Relaxed point defects in Sc5ZrN6 (C2/m)

Each is one defect in a periodic cell, named by the atoms that it adds and removes. Nearby atoms may have rearranged, and its site needn't be the most stable one. Unless it was free, the lattice is the bulk crystal's, which may come from another functional.

One N vacancy (N35Sc30Zr6), relaxed in r2SCAN:
71
Lattice="0 9.5673 0 -8.286 -4.7837 0.0004 -3.6818 0 10.4152" pbc="T T T"
Sc -8.287 -4.784 0.006
Sc -5.524 0 0.004
N -7.362 -3.206 1.318
N -4.599 -1.585 1.307
N -7.376 0 1.31
N -1.844 0 1.319
N -4.599 1.585 1.307
N -7.362 3.206 1.318
N -1.833 3.187 1.312
N -4.623 4.784 1.316
N -1.833 6.38 1.312
Zr -6.374 4.784 2.549
Sc -6.446 -1.597 2.604
Zr -9.203 0 2.607
Zr -3.678 0 2.603
Sc -6.446 1.597 2.604
Sc -0.953 1.649 2.552
Sc -3.679 3.188 2.609
Sc -3.679 6.38 2.609
Sc -0.953 7.918 2.552
N -8.291 -1.596 3.902
N -5.512 0 3.9
N -8.291 1.596 3.902
N -2.757 1.58 3.901
N -5.536 3.203 3.9
N -2.751 4.784 3.896
N -5.536 6.364 3.9
N -2.757 7.987 3.901
Sc -10.124 -1.609 5.208
Sc -7.367 0 5.206
Sc -10.124 1.609 5.208
Sc -4.605 1.607 5.207
Sc -4.611 4.784 5.206
Sc -4.605 7.96 5.207
Sc -7.332 -3.117 5.257
Sc -1.918 0 5.264
Sc -7.332 3.117 5.257
N -9.198 -3.205 6.5
N -6.442 -1.594 6.506
N -9.217 0 6.516
N -3.682 0 6.51
N -6.442 1.594 6.506
N -9.198 3.205 6.5
N -3.677 3.198 6.514
N -6.464 4.784 6.505
N -3.677 6.369 6.514
Sc -8.29 -1.586 7.82
Zr -5.526 0 7.82
Sc -8.29 1.586 7.82
Sc -2.767 1.598 7.823
Sc -5.518 3.192 7.822
Zr -8.285 4.784 7.806
Zr -2.763 4.784 7.807
Sc -5.518 6.376 7.822
Sc -2.767 7.97 7.823
N -10.131 -1.588 9.109
N -7.354 0 9.106
N -10.131 1.588 9.109
N -4.607 1.586 9.108
N -7.37 3.198 9.109
N -10.116 4.784 9.106
N -4.594 4.784 9.108
N -7.37 6.37 9.109
N -4.607 7.981 9.108
Sc -9.204 -3.168 10.402
Sc -6.45 1.606 10.405
Sc -9.204 3.168 10.402
Sc -3.679 3.185 10.407
Sc -6.441 4.784 10.409
Sc -3.679 6.383 10.407
Sc -6.45 7.961 10.405
